Relaxed surfaces of CsAs4Rh4Pd6Zn4 (Cmmm)

Miller indices refer to the conventional cell with roughly a = 4.1 Å, b = 40.2 Å, c = 3.8 Å. A slab's termination, or an adsorbate's site, needn't be the most stable one. Unless it was free, the lattice is the bulk crystal's, which may come from another functional.

A (010) slab (8 As, 2 Cs, 12 Pd, 8 Rh and 8 Zn atoms), relaxed in r2SCAN+rVV10:
38
Lattice="5.4444 0 0 0.3343 5.4342 0 0 0 37.927" pbc="T T F"
Cs 0 0 8.399
As 2.722 0 10.546
As 0.167 2.717 10.546
Rh 1.443 1.357 12.021
Rh 4.166 1.36 12
Rh 1.613 4.075 12
Rh 4.336 4.077 12.021
As 0 0 13.561
As 2.889 2.717 13.563
Pd 2.722 0 14.187
Pd 0.167 2.717 14.187
Zn 1.445 1.359 16.088
Pd 4.167 1.358 16.118
Pd 1.612 4.076 16.118
Zn 4.334 4.076 16.088
Zn 0 0 18.015
Pd 2.722 0 17.99
Pd 0.167 2.717 17.99
Zn 2.89 2.717 18.015
Zn 1.445 1.358 19.912
Pd 4.167 1.359 19.937
Pd 1.612 4.075 19.937
Zn 4.334 4.076 19.912
Zn 0 0 21.839
Pd 2.722 0 21.809
Pd 0.167 2.717 21.809
Zn 2.889 2.717 21.839
Pd 4.167 1.359 23.74
Pd 1.612 4.076 23.74
As 1.445 1.359 24.364
As 4.334 4.076 24.366
Rh 2.721 0.001 25.927
Rh 0.168 2.716 25.927
Rh 2.891 2.718 25.906
Rh 5.777 5.433 25.906
As 4.167 1.359 27.38
As 1.612 4.076 27.38
Cs 4.334 4.076 29.528
